Relaxed surfaces of Ga3Mo2Co (P4132)

Miller indices refer to the conventional cell with roughly a = 6.8 Å. A slab's termination, or an adsorbate's site, needn't be the most stable one. Unless it was free, the lattice is the bulk crystal's, which may come from another functional.

A (311) slab (20 Co, 60 Ga and 40 Mo atoms, net moment 19 μB), relaxed in r2SCAN with the first 40 atoms held:
120
Lattice="9.7346 0 0 4.8673 16.1431 0 0 0 24.8183" pbc="T T F"
Ga 8.599 4.892 10.473
Ga 12.087 8.928 10.473
Ga 10.951 12.694 10.473
Ga 8.436 12.817 10.542
Mo 2.492 2.184 10.625
Mo 9.676 10.255 10.625
Mo 7.301 2.272 10.675
Mo 4.867 10.238 10.725
Ga 4.949 14.7 11.302
Ga 2.271 6.604 11.441
Co 7.301 6.604 11.441
Ga 9.816 14.651 11.58
Mo 4.867 2.97 12.157
Mo 7.301 10.936 12.207
Ga 8.436 0.391 12.34
Mo 9.676 2.953 12.257
Mo 12.227 11.024 12.257
Ga 1.217 0.514 12.409
Ga 2.352 4.28 12.409
Ga 8.599 8.316 12.409
Co 6.084 0.367 12.479
Ga 3.732 0.49 12.548
Ga 7.22 4.525 12.548
Ga 6.084 8.291 12.548
Co 10.951 8.438 12.479
Ga 5.03 12.474 12.479
Co 9.735 12.474 12.479
Ga 3.569 8.414 12.617
Mo 4.809 5.853 12.701
Mo 12.227 13.924 12.701
Mo 9.735 5.835 12.8
Mo 7.301 14.012 12.751
Ga 9.816 10.297 13.377
Co 2.434 2.201 13.516
Ga 7.138 2.201 13.516
Ga 4.949 10.248 13.655
Mo 4.867 14.711 14.232
Mo 2.434 6.533 14.282
Mo 7.36 6.622 14.332
Mo 9.676 14.693 14.332
Ga 4.485 0.325 7.119
Ga 4.998 7.151 7.401
Co 7.348 15.29 7.462
Ga 11.945 15.284 7.485
Ga 4.605 2.782 7.866
Ga 12.221 12.939 7.86
Ga 8.488 8.842 7.991
Ga 9.682 5.434 8.084
Ga 7.375 13.102 8.085
Mo 2.32 4.029 8.249
Ga 10.915 9.005 8.176
Ga 3.717 9.147 8.17
Ga 8.616 0.905 8.273
Ga 1.669 1.152 8.327
Co 6.296 1.222 8.319
Co 4.837 5.074 8.285
Co 6.079 9.078 8.282
Mo 7.199 3.463 8.436
Mo 4.858 11.544 8.482
Mo 9.76 11.489 8.458
Mo 5.168 14.688 8.7
Mo 2.54 6.603 8.793
Mo 7.202 6.57 8.806
Mo 9.75 14.499 8.814
Co 12.206 10.966 9.231
Ga 7.282 10.906 9.257
Ga 9.787 2.924 9.354
Ga 4.873 0.899 10.155
Mo 4.778 7.293 10.245
Mo 9.731 7.35 10.152
Mo 7.362 15.388 10.154
Co 9.766 0.733 10.345
Ga 3.665 4.6 10.321
Co 10.965 4.774 10.32
Ga 7.241 8.71 10.344
Co 6.055 12.796 10.302
Ga 13.363 12.837 10.32
Mo 12.119 15.419 10.286
Ga 6.044 4.75 10.365
Ga 8.361 12.157 14.441
Ga 3.81 3.929 14.468
Ga 10.939 12.228 14.48
Ga 13.338 12.165 14.542
Ga 12.11 15.978 14.546
Ga 2.371 0.007 14.618
Ga 10.938 4.048 14.625
Co 6.15 4.059 14.645
Ga 8.558 4.177 14.609
Ga 9.813 7.823 14.626
Co 4.867 8.064 14.586
Mo 9.635 1.483 14.712
Co 6.008 12.16 14.659
Mo 4.863 1.443 14.843
Mo 12.148 9.533 14.82
Mo 7.396 9.582 14.775
Ga 4.943 5.92 15.585
Co 12.177 13.909 15.808
Ga 7.252 13.913 15.892
Mo 2.441 2.221 16.106
Mo 9.667 10.345 16.055
Mo 7.474 2.212 16.163
Mo 4.768 10.279 16.184
Mo 2.486 5.253 16.499
Mo 4.789 13.242 16.512
Mo 9.799 13.366 16.507
Mo 7.324 5.139 16.603
Co 9.635 3.728 16.67
Ga 3.541 7.807 16.705
Ga 6.118 8.003 16.712
Co 10.969 8.108 16.687
Co 6.079 15.818 16.677
Ga 4.941 3.442 16.819
Ga 7.185 11.376 16.849
Ga 13.471 15.747 16.817
Ga 10.93 15.915 16.825
Ga 8.517 8.055 16.92
Ga 12.1 11.548 16.87
Ga 8.501 16.015 16.942
Ga 9.863 5.964 17.234
Ga 9.95 1.642 17.52

A (311) slab (20 Co, 60 Ga and 40 Mo atoms, net moment 18.6 μB), relaxed in r2SCAN with the first 55 atoms held:
120
Lattice="9.7346 0 0 4.8673 16.1431 0 0 0 24.8183" pbc="T T F"
Ga 4.485 0.325 5.869
Ga 4.998 7.151 6.151
Co 7.348 15.29 6.212
Ga 11.945 15.284 6.235
Ga 4.605 2.782 6.616
Ga 12.221 12.939 6.61
Ga 8.488 8.842 6.741
Ga 9.682 5.434 6.834
Ga 7.375 13.102 6.835
Ga 10.915 9.005 6.926
Ga 3.717 9.147 6.92
Ga 8.616 0.905 7.023
Mo 2.32 4.029 6.999
Co 4.837 5.074 7.035
Co 6.079 9.078 7.032
Ga 1.669 1.152 7.077
Co 6.296 1.222 7.069
Mo 7.199 3.463 7.186
Mo 4.858 11.544 7.232
Mo 9.76 11.489 7.208
Mo 5.168 14.688 7.45
Mo 2.54 6.603 7.543
Mo 7.202 6.57 7.556
Mo 9.75 14.499 7.564
Ga 7.282 10.906 8.007
Co 12.206 10.966 7.981
Ga 9.787 2.924 8.104
Ga 4.873 0.899 8.905
Mo 9.731 7.35 8.902
Mo 7.362 15.388 8.904
Mo 4.778 7.293 8.995
Mo 12.119 15.419 9.036
Co 9.766 0.733 9.095
Ga 3.665 4.6 9.071
Ga 6.044 4.75 9.115
Co 10.965 4.774 9.07
Ga 7.241 8.71 9.094
Co 6.055 12.796 9.052
Ga 13.363 12.837 9.07
Ga 8.599 4.892 9.223
Ga 12.087 8.928 9.223
Ga 10.951 12.694 9.223
Ga 8.436 12.817 9.292
Mo 2.492 2.184 9.375
Mo 7.301 2.272 9.425
Mo 9.676 10.255 9.375
Mo 4.867 10.238 9.475
Ga 4.949 14.7 10.052
Ga 2.271 6.604 10.191
Co 7.301 6.604 10.191
Ga 9.816 14.651 10.33
Mo 4.867 2.97 10.907
Mo 9.676 2.953 11.007
Mo 7.301 10.936 10.957
Mo 12.227 11.024 11.007
Co 6.104 0.425 11.108
Ga 8.49 0.421 11.13
Ga 1.262 0.531 11.136
Ga 2.331 4.26 11.162
Ga 8.603 8.283 11.219
Ga 5.066 12.497 11.21
Co 9.725 12.464 11.247
Ga 3.765 0.525 11.262
Ga 7.189 4.558 11.323
Ga 6.106 8.255 11.328
Co 10.961 8.386 11.33
Ga 3.58 8.402 11.367
Mo 12.224 13.949 11.404
Mo 9.734 5.823 11.458
Mo 4.803 5.858 11.484
Mo 7.315 14.007 11.502
Ga 9.799 10.245 12.15
Ga 7.146 2.231 12.257
Ga 4.984 10.247 12.298
Co 2.406 2.205 12.358
Mo 2.533 6.519 13.108
Mo 9.683 14.627 13.122
Mo 4.871 14.702 13.051
Ga 3.817 3.935 13.226
Mo 7.263 6.596 13.185
Ga 8.366 12.132 13.199
Ga 10.952 12.191 13.225
Ga 13.351 12.157 13.262
Ga 12.068 15.976 13.256
Co 6.145 4.055 13.404
Ga 10.936 4.09 13.393
Ga 8.562 4.198 13.352
Ga 9.803 7.707 13.411
Co 4.871 8.064 13.354
Co 6.014 12.139 13.401
Ga 7.262 16.122 13.357
Mo 9.638 1.488 13.471
Mo 4.871 1.446 13.603
Mo 12.163 9.519 13.58
Mo 7.379 9.578 13.559
Ga 4.944 5.906 14.422
Co 12.18 13.899 14.55
Ga 7.249 13.899 14.658
Mo 9.674 10.322 14.82
Mo 2.445 2.214 14.861
Mo 7.466 2.206 14.909
Mo 4.813 10.288 14.879
Mo 2.495 5.244 15.289
Mo 4.777 13.241 15.26
Mo 9.798 13.338 15.262
Co 9.629 3.734 15.418
Mo 7.339 5.092 15.393
Co 10.971 8.088 15.438
Co 6.084 15.822 15.432
Ga 3.549 7.836 15.496
Ga 6.113 8.012 15.501
Ga 13.466 15.761 15.543
Ga 4.96 3.419 15.581
Ga 7.214 11.382 15.614
Ga 12.12 11.536 15.604
Ga 10.933 15.896 15.568
Ga 8.517 8.031 15.681
Ga 8.507 16.006 15.692
Ga 9.871 5.956 16.044
Ga 9.947 1.651 16.27

A (311) slab with C added as an adsorbate (1 C, 20 Co, 60 Ga and 40 Mo atoms, net moment 19.3 μB), relaxed in r2SCAN with the first 65 atoms held:
121
Lattice="9.7346 0 0 4.8673 16.1431 0 0 0 24.8183" pbc="T T F"
Ga 9.95 1.642 6.049
Ga 9.863 5.964 6.334
Ga 8.517 8.055 6.649
Ga 8.501 16.015 6.627
Ga 4.941 3.442 6.749
Ga 7.185 11.376 6.719
Ga 12.1 11.548 6.698
Ga 10.93 15.915 6.743
Ga 13.471 15.747 6.752
Co 9.635 3.728 6.898
Ga 3.541 7.807 6.863
Ga 6.118 8.003 6.857
Co 10.969 8.108 6.881
Co 6.079 15.818 6.892
Mo 7.324 5.139 6.966
Mo 2.486 5.253 7.069
Mo 4.789 13.242 7.056
Mo 9.799 13.366 7.061
Mo 7.474 2.212 7.405
Mo 4.768 10.279 7.384
Mo 2.441 2.221 7.462
Mo 9.667 10.345 7.513
Ga 7.252 13.913 7.676
Co 12.177 13.909 7.76
Ga 4.943 5.92 7.984
Mo 4.863 1.443 8.726
Mo 12.148 9.533 8.748
Mo 7.396 9.582 8.794
Ga 2.371 0.007 8.95
Mo 9.635 1.483 8.856
Ga 10.938 4.048 8.943
Co 6.15 4.059 8.924
Ga 9.813 7.823 8.942
Co 6.008 12.16 8.91
Ga 8.558 4.177 8.96
Co 4.867 8.064 8.982
Ga 13.338 12.165 9.026
Ga 12.11 15.978 9.022
Ga 3.81 3.929 9.1
Ga 8.361 12.157 9.127
Ga 10.939 12.228 9.088
Mo 7.36 6.622 9.236
Mo 9.676 14.693 9.236
Mo 2.434 6.533 9.286
Mo 4.867 14.711 9.336
Ga 4.949 10.248 9.913
Co 2.434 2.201 10.052
Ga 7.138 2.201 10.052
Ga 9.816 10.297 10.191
Mo 9.735 5.835 10.768
Mo 7.301 14.012 10.818
Mo 4.809 5.853 10.868
Mo 12.227 13.924 10.868
Ga 3.732 0.49 11.02
Ga 7.22 4.525 11.02
Ga 6.084 8.291 11.02
Ga 3.569 8.414 10.951
Co 6.084 0.367 11.09
Co 10.951 8.438 11.09
Ga 5.03 12.474 11.09
Co 9.735 12.474 11.09
Ga 8.436 0.391 11.229
Ga 1.217 0.514 11.159
Ga 2.352 4.28 11.159
Ga 8.599 8.316 11.159
Mo 4.871 2.935 11.346
Mo 9.707 2.956 11.325
Mo 7.283 10.933 11.348
Mo 12.223 11.042 11.33
Ga 9.778 14.69 12.038
Ga 2.311 6.573 12.113
Co 7.253 6.582 12.182
Ga 4.959 14.702 12.212
Mo 2.383 2.186 12.856
Mo 7.341 2.243 12.91
Mo 4.854 10.27 12.896
Mo 9.676 10.31 12.964
Ga 8.37 12.807 13.031
Ga 8.645 4.885 13.113
Ga 12.107 8.979 13.113
Ga 10.964 12.74 13.115
Co 9.771 0.74 13.23
Ga 6.035 4.695 13.194
Ga 7.244 8.729 13.222
Ga 3.656 4.528 13.3
Co 11.003 4.784 13.289
Mo 4.769 7.323 13.332
Co 6.031 12.804 13.278
Ga 13.361 12.86 13.26
Mo 12.134 15.437 13.292
Ga 4.852 0.916 13.388
Mo 9.762 7.357 13.398
Mo 7.324 15.388 13.445
Ga 9.814 2.944 14.258
Ga 7.257 10.893 14.377
Co 12.19 11.001 14.362
Mo 7.15 6.566 14.76
Mo 2.484 6.748 14.794
Mo 9.721 14.495 14.783
Mo 5.127 14.716 14.835
Mo 7.221 3.388 15.114
Mo 9.732 11.536 15.118
Mo 4.853 11.597 15.125
Co 6.298 1.191 15.22
Ga 8.645 0.928 15.337
Ga 1.7 1.223 15.29
Co 4.927 5.003 15.285
Co 6.087 9 15.318
Ga 10.894 9.078 15.393
Ga 3.736 9.188 15.391
Ga 4.541 2.684 15.545
Mo 2.347 4.025 15.476
Ga 9.645 5.443 15.481
Ga 7.299 13.101 15.54
Ga 8.493 8.81 15.57
Ga 12.191 12.933 15.739
Co 7.505 15.343 15.993
Ga 11.996 15.277 16.063
C 3.405 5.594 16.151
Ga 4.95 7.113 16.208
Ga 4.661 0.257 16.584

A (311) slab with C added as an adsorbate (1 C, 20 Co, 60 Ga and 40 Mo atoms, net moment 17.4 μB), relaxed in r2SCAN with the first 55 atoms held:
121
Lattice="9.7346 0 0 4.8673 16.1431 0 0 0 24.8183" pbc="T T F"
Ga 4.485 0.325 5.869
Ga 4.998 7.151 6.151
Co 7.348 15.29 6.212
Ga 11.945 15.284 6.235
Ga 4.605 2.782 6.616
Ga 12.221 12.939 6.61
Ga 8.488 8.842 6.741
Ga 9.682 5.434 6.834
Ga 7.375 13.102 6.835
Ga 10.915 9.005 6.926
Ga 3.717 9.147 6.92
Ga 8.616 0.905 7.023
Mo 2.32 4.029 6.999
Co 4.837 5.074 7.035
Co 6.079 9.078 7.032
Ga 1.669 1.152 7.077
Co 6.296 1.222 7.069
Mo 7.199 3.463 7.186
Mo 4.858 11.544 7.232
Mo 9.76 11.489 7.208
Mo 5.168 14.688 7.45
Mo 2.54 6.603 7.543
Mo 7.202 6.57 7.556
Mo 9.75 14.499 7.564
Ga 7.282 10.906 8.007
Co 12.206 10.966 7.981
Ga 9.787 2.924 8.104
Ga 4.873 0.899 8.905
Mo 9.731 7.35 8.902
Mo 7.362 15.388 8.904
Mo 4.778 7.293 8.995
Mo 12.119 15.419 9.036
Co 9.766 0.733 9.095
Ga 3.665 4.6 9.071
Ga 6.044 4.75 9.115
Co 10.965 4.774 9.07
Ga 7.241 8.71 9.094
Co 6.055 12.796 9.052
Ga 13.363 12.837 9.07
Ga 8.599 4.892 9.223
Ga 12.087 8.928 9.223
Ga 10.951 12.694 9.223
Ga 8.436 12.817 9.292
Mo 2.492 2.184 9.375
Mo 7.301 2.272 9.425
Mo 9.676 10.255 9.375
Mo 4.867 10.238 9.475
Ga 4.949 14.7 10.052
Ga 2.271 6.604 10.191
Co 7.301 6.604 10.191
Ga 9.816 14.651 10.33
Mo 4.867 2.97 10.907
Mo 9.676 2.953 11.007
Mo 7.301 10.936 10.957
Mo 12.227 11.024 11.007
Co 6.098 0.429 11.114
Ga 8.485 0.422 11.134
Ga 1.254 0.524 11.135
Ga 2.318 4.263 11.159
Ga 8.61 8.291 11.21
Ga 5.065 12.499 11.21
Co 9.727 12.463 11.246
Ga 3.753 0.519 11.256
Ga 7.197 4.549 11.348
Ga 6.102 8.28 11.306
Co 10.967 8.393 11.324
Ga 3.582 8.401 11.366
Mo 12.226 13.948 11.399
Mo 9.732 5.819 11.464
Mo 4.821 5.863 11.467
Mo 7.313 14.011 11.501
Ga 9.806 10.246 12.152
Co 2.39 2.207 12.342
Ga 7.153 2.233 12.28
Ga 4.98 10.257 12.301
Mo 4.859 14.702 13.044
Mo 2.544 6.51 13.095
Mo 7.263 6.646 13.117
Mo 9.675 14.634 13.124
Ga 3.826 3.94 13.182
Ga 8.359 12.125 13.188
Ga 10.949 12.195 13.227
Co 4.882 8.071 13.347
Ga 13.345 12.159 13.262
Ga 12.066 15.958 13.253
Ga 10.93 4.091 13.404
Ga 8.564 4.244 13.425
Ga 9.822 7.713 13.396
Co 6.004 12.145 13.404
Ga 7.245 16.128 13.358
Mo 9.635 1.476 13.462
Co 6.172 4.045 13.484
Mo 7.371 9.574 13.549
Mo 4.856 1.432 13.586
Mo 12.187 9.516 13.582
Ga 4.972 5.915 14.401
Ga 7.253 13.891 14.629
Co 12.18 13.891 14.567
Mo 2.446 2.23 14.845
Mo 9.653 10.327 14.822
Mo 4.805 10.265 14.885
Mo 7.396 2.181 14.983
Mo 2.563 5.218 15.276
Mo 4.779 13.236 15.257
Mo 9.787 13.332 15.261
Co 10.968 8.175 15.395
Co 6.069 15.767 15.427
Ga 4.781 3.408 15.548
Co 9.703 3.735 15.495
Mo 7.371 5.208 15.491
Ga 3.53 7.8 15.496
Ga 6.105 7.992 15.527
Ga 13.461 15.773 15.531
Ga 7.199 11.375 15.61
Ga 12.111 11.531 15.604
Ga 10.92 15.88 15.579
Ga 8.515 8.02 15.651
Ga 8.488 16.002 15.685
Ga 9.967 6.02 15.929
Ga 10.064 1.604 16.274
C 8.019 3.492 16.258

A (311) slab with C added as an adsorbate (1 C, 20 Co, 60 Ga and 40 Mo atoms, net moment 16.4 μB), relaxed in r2SCAN with the first 55 atoms held:
121
Lattice="9.7346 0 0 4.8673 16.1431 0 0 0 24.8183" pbc="T T F"
Ga 4.485 0.325 5.869
Ga 4.998 7.151 6.151
Co 7.348 15.29 6.212
Ga 11.945 15.284 6.235
Ga 4.605 2.782 6.616
Ga 12.221 12.939 6.61
Ga 8.488 8.842 6.741
Ga 9.682 5.434 6.834
Ga 7.375 13.102 6.835
Ga 10.915 9.005 6.926
Ga 3.717 9.147 6.92
Ga 8.616 0.905 7.023
Mo 2.32 4.029 6.999
Co 4.837 5.074 7.035
Co 6.079 9.078 7.032
Ga 1.669 1.152 7.077
Co 6.296 1.222 7.069
Mo 7.199 3.463 7.186
Mo 4.858 11.544 7.232
Mo 9.76 11.489 7.208
Mo 5.168 14.688 7.45
Mo 2.54 6.603 7.543
Mo 7.202 6.57 7.556
Mo 9.75 14.499 7.564
Ga 7.282 10.906 8.007
Co 12.206 10.966 7.981
Ga 9.787 2.924 8.104
Ga 4.873 0.899 8.905
Mo 9.731 7.35 8.902
Mo 7.362 15.388 8.904
Mo 4.778 7.293 8.995
Mo 12.119 15.419 9.036
Co 9.766 0.733 9.095
Ga 3.665 4.6 9.071
Ga 6.044 4.75 9.115
Co 10.965 4.774 9.07
Ga 7.241 8.71 9.094
Co 6.055 12.796 9.052
Ga 13.363 12.837 9.07
Ga 8.599 4.892 9.223
Ga 12.087 8.928 9.223
Ga 10.951 12.694 9.223
Ga 8.436 12.817 9.292
Mo 2.492 2.184 9.375
Mo 7.301 2.272 9.425
Mo 9.676 10.255 9.375
Mo 4.867 10.238 9.475
Ga 4.949 14.7 10.052
Ga 2.271 6.604 10.191
Co 7.301 6.604 10.191
Ga 9.816 14.651 10.33
Mo 4.867 2.97 10.907
Mo 9.676 2.953 11.007
Mo 7.301 10.936 10.957
Mo 12.227 11.024 11.007
Co 6.105 0.42 11.111
Ga 8.491 0.42 11.131
Ga 1.263 0.53 11.133
Ga 2.331 4.265 11.163
Ga 8.611 8.292 11.229
Co 9.731 12.445 11.242
Ga 5.066 12.504 11.209
Ga 3.765 0.525 11.26
Ga 7.186 4.557 11.322
Ga 3.616 8.369 11.307
Co 10.967 8.392 11.335
Mo 9.725 5.816 11.442
Ga 6.119 8.247 11.357
Mo 12.229 13.958 11.399
Mo 4.806 5.849 11.481
Mo 7.315 14.01 11.5
Ga 9.812 10.231 12.226
Co 2.405 2.211 12.346
Ga 7.148 2.229 12.254
Ga 4.964 10.254 12.279
Mo 4.877 14.707 13.047
Mo 2.545 6.518 13.094
Mo 9.687 14.642 13.117
Ga 3.813 3.944 13.229
Mo 7.257 6.604 13.184
Ga 8.383 12.132 13.199
Ga 10.968 12.234 13.219
Ga 8.568 4.211 13.337
Ga 13.368 12.19 13.284
Ga 12.074 15.98 13.264
Co 6.141 4.044 13.404
Ga 10.939 4.096 13.396
Ga 9.82 7.65 13.426
Co 4.811 8.105 13.377
Co 6.036 12.133 13.389
Ga 7.26 16.139 13.358
Mo 9.646 1.501 13.459
Mo 12.267 9.507 13.463
Mo 4.869 1.454 13.596
Mo 7.324 9.6 13.55
Ga 4.971 5.915 14.414
Ga 7.258 13.916 14.63
Co 12.177 13.913 14.573
Mo 2.441 2.227 14.857
Mo 7.422 2.228 14.912
Mo 4.881 10.356 14.882
Mo 9.792 10.432 14.923
Mo 2.499 5.252 15.292
Mo 4.806 13.277 15.281
Mo 9.793 13.36 15.266
Co 9.622 3.744 15.412
Mo 7.321 4.886 15.426
C 11.715 9.771 15.408
Co 6.084 15.828 15.438
Co 10.988 8.022 15.455
Ga 6.116 8.055 15.482
Ga 13.464 15.777 15.545
Ga 4.905 3.42 15.604
Ga 3.549 7.793 15.56
Ga 8.551 8.14 15.632
Ga 7.242 11.413 15.634
Ga 10.926 15.917 15.574
Ga 8.504 16.027 15.695
Ga 12.218 11.737 15.81
Ga 9.83 5.979 16.004
Ga 9.937 1.662 16.258

A (311) slab (20 Co, 60 Ga and 40 Mo atoms, net moment 19.7 μB), relaxed in r2SCAN with the first 65 atoms held:
120
Lattice="9.7346 0 0 4.8673 16.1431 0 0 0 24.8183" pbc="T T F"
Ga 9.95 1.642 6.049
Ga 9.863 5.964 6.334
Ga 8.517 8.055 6.649
Ga 8.501 16.015 6.627
Ga 4.941 3.442 6.749
Ga 7.185 11.376 6.719
Ga 12.1 11.548 6.698
Ga 10.93 15.915 6.743
Ga 13.471 15.747 6.752
Co 9.635 3.728 6.898
Ga 3.541 7.807 6.863
Ga 6.118 8.003 6.857
Co 10.969 8.108 6.881
Co 6.079 15.818 6.892
Mo 7.324 5.139 6.966
Mo 2.486 5.253 7.069
Mo 4.789 13.242 7.056
Mo 9.799 13.366 7.061
Mo 7.474 2.212 7.405
Mo 4.768 10.279 7.384
Mo 2.441 2.221 7.462
Mo 9.667 10.345 7.513
Ga 7.252 13.913 7.676
Co 12.177 13.909 7.76
Ga 4.943 5.92 7.984
Mo 4.863 1.443 8.726
Mo 12.148 9.533 8.748
Mo 7.396 9.582 8.794
Ga 2.371 0.007 8.95
Mo 9.635 1.483 8.856
Ga 10.938 4.048 8.943
Co 6.15 4.059 8.924
Ga 9.813 7.823 8.942
Co 6.008 12.16 8.91
Ga 8.558 4.177 8.96
Co 4.867 8.064 8.982
Ga 13.338 12.165 9.026
Ga 12.11 15.978 9.022
Ga 3.81 3.929 9.1
Ga 8.361 12.157 9.127
Ga 10.939 12.228 9.088
Mo 7.36 6.622 9.236
Mo 9.676 14.693 9.236
Mo 2.434 6.533 9.286
Mo 4.867 14.711 9.336
Ga 4.949 10.248 9.913
Co 2.434 2.201 10.052
Ga 7.138 2.201 10.052
Ga 9.816 10.297 10.191
Mo 9.735 5.835 10.768
Mo 7.301 14.012 10.818
Mo 4.809 5.853 10.868
Mo 12.227 13.924 10.868
Ga 3.732 0.49 11.02
Ga 7.22 4.525 11.02
Ga 6.084 8.291 11.02
Ga 3.569 8.414 10.951
Co 6.084 0.367 11.09
Co 10.951 8.438 11.09
Ga 5.03 12.474 11.09
Co 9.735 12.474 11.09
Ga 8.436 0.391 11.229
Ga 1.217 0.514 11.159
Ga 2.352 4.28 11.159
Ga 8.599 8.316 11.159
Mo 4.869 2.928 11.347
Mo 9.7 2.947 11.341
Mo 7.287 10.936 11.342
Mo 12.219 11.03 11.34
Ga 9.779 14.697 12.044
Ga 2.299 6.575 12.108
Co 7.261 6.583 12.162
Ga 4.95 14.7 12.209
Mo 2.363 2.224 12.872
Mo 7.329 2.239 12.925
Mo 4.845 10.256 12.902
Mo 9.695 10.297 12.973
Ga 8.377 12.811 13.033
Ga 8.637 4.888 13.115
Ga 12.113 8.93 13.143
Ga 10.964 12.74 13.122
Co 9.757 0.744 13.223
Ga 6.047 4.708 13.191
Co 10.981 4.764 13.248
Ga 7.243 8.719 13.22
Ga 3.676 4.544 13.257
Mo 4.774 7.277 13.336
Co 6.035 12.806 13.265
Ga 13.364 12.847 13.265
Mo 12.13 15.437 13.294
Ga 4.835 0.959 13.425
Mo 9.756 7.357 13.416
Mo 7.318 15.381 13.43
Ga 9.776 2.941 14.27
Ga 7.265 10.905 14.327
Co 12.186 10.978 14.363
Mo 2.542 6.599 14.77
Mo 7.193 6.566 14.754
Mo 9.709 14.514 14.783
Mo 5.126 14.703 14.825
Mo 7.19 3.48 15.148
Mo 9.742 11.512 15.122
Mo 4.855 11.561 15.124
Ga 1.683 1.197 15.243
Co 6.299 1.247 15.245
Ga 8.626 0.914 15.325
Mo 2.326 4.029 15.34
Co 4.864 5.046 15.273
Co 6.084 9.054 15.299
Ga 10.91 9.015 15.411
Ga 3.72 9.158 15.438
Ga 9.703 5.454 15.491
Ga 7.289 13.081 15.543
Ga 8.49 8.835 15.57
Ga 12.196 12.933 15.74
Ga 4.614 2.792 15.843
Co 7.472 15.326 15.996
Ga 11.952 15.287 16.06
Ga 4.986 7.124 16.163
Ga 4.593 0.316 16.531

A (311) slab with O added as an adsorbate (20 Co, 60 Ga, 40 Mo and 1 O atoms, net moment 18.1 μB), relaxed in r2SCAN with the first 65 atoms held:
121
Lattice="9.7346 0 0 4.8673 16.1431 0 0 0 24.8183" pbc="T T F"
Ga 9.95 1.642 6.049
Ga 9.863 5.964 6.334
Ga 8.517 8.055 6.649
Ga 8.501 16.015 6.627
Ga 4.941 3.442 6.749
Ga 7.185 11.376 6.719
Ga 12.1 11.548 6.698
Ga 10.93 15.915 6.743
Ga 13.471 15.747 6.752
Co 9.635 3.728 6.898
Ga 3.541 7.807 6.863
Ga 6.118 8.003 6.857
Co 10.969 8.108 6.881
Co 6.079 15.818 6.892
Mo 7.324 5.139 6.966
Mo 2.486 5.253 7.069
Mo 4.789 13.242 7.056
Mo 9.799 13.366 7.061
Mo 7.474 2.212 7.405
Mo 4.768 10.279 7.384
Mo 2.441 2.221 7.462
Mo 9.667 10.345 7.513
Ga 7.252 13.913 7.676
Co 12.177 13.909 7.76
Ga 4.943 5.92 7.984
Mo 4.863 1.443 8.726
Mo 12.148 9.533 8.748
Mo 7.396 9.582 8.794
Ga 2.371 0.007 8.95
Mo 9.635 1.483 8.856
Ga 10.938 4.048 8.943
Co 6.15 4.059 8.924
Ga 9.813 7.823 8.942
Co 6.008 12.16 8.91
Ga 8.558 4.177 8.96
Co 4.867 8.064 8.982
Ga 13.338 12.165 9.026
Ga 12.11 15.978 9.022
Ga 3.81 3.929 9.1
Ga 8.361 12.157 9.127
Ga 10.939 12.228 9.088
Mo 7.36 6.622 9.236
Mo 9.676 14.693 9.236
Mo 2.434 6.533 9.286
Mo 4.867 14.711 9.336
Ga 4.949 10.248 9.913
Co 2.434 2.201 10.052
Ga 7.138 2.201 10.052
Ga 9.816 10.297 10.191
Mo 9.735 5.835 10.768
Mo 7.301 14.012 10.818
Mo 4.809 5.853 10.868
Mo 12.227 13.924 10.868
Ga 3.732 0.49 11.02
Ga 7.22 4.525 11.02
Ga 6.084 8.291 11.02
Ga 3.569 8.414 10.951
Co 6.084 0.367 11.09
Co 10.951 8.438 11.09
Ga 5.03 12.474 11.09
Co 9.735 12.474 11.09
Ga 8.436 0.391 11.229
Ga 1.217 0.514 11.159
Ga 2.352 4.28 11.159
Ga 8.599 8.316 11.159
Mo 4.867 2.926 11.346
Mo 9.698 2.949 11.324
Mo 7.284 10.932 11.339
Mo 12.218 11.035 11.337
Ga 9.778 14.693 12.035
Ga 2.311 6.57 12.109
Co 7.255 6.579 12.159
Ga 4.959 14.707 12.222
Mo 2.385 2.197 12.816
Mo 7.333 2.246 12.934
Mo 4.847 10.252 12.896
Mo 9.692 10.301 12.968
Ga 8.374 12.814 13.02
Ga 8.636 4.866 13.092
Ga 12.112 8.929 13.138
Ga 10.968 12.731 13.119
Co 9.792 0.741 13.244
Ga 6.028 4.708 13.195
Ga 7.247 8.714 13.22
Ga 3.643 4.539 13.291
Co 10.972 4.775 13.259
Mo 4.758 7.288 13.312
Co 6.027 12.814 13.291
Ga 13.366 12.869 13.281
Mo 12.107 15.435 13.279
Ga 4.843 0.967 13.43
Mo 9.773 7.337 13.418
Mo 7.35 15.407 13.413
Ga 9.84 2.939 14.261
Ga 7.262 10.907 14.32
Co 12.208 10.976 14.363
Mo 7.193 6.565 14.748
Mo 2.425 6.642 14.786
Mo 9.74 14.528 14.759
Mo 5.197 14.743 14.847
Mo 7.241 3.476 15.13
Mo 4.838 11.522 15.107
Mo 9.732 11.518 15.117
Ga 1.899 1.269 15.243
Co 4.862 5.034 15.244
Ga 8.63 0.953 15.306
Co 6.292 1.206 15.263
Co 6.041 9.074 15.268
Ga 10.87 9.049 15.396
Ga 3.682 9.12 15.447
Mo 2.401 4.023 15.458
Ga 9.479 5.49 15.539
Ga 7.368 13.109 15.497
Ga 8.446 8.836 15.591
Ga 12.152 12.919 15.747
Ga 4.696 2.806 15.875
Ga 5.008 7.105 16.14
Co 7.348 15.316 16.064
Ga 11.998 15.279 16.062
O 11.266 5.468 16.382
Ga 4.503 0.306 16.482
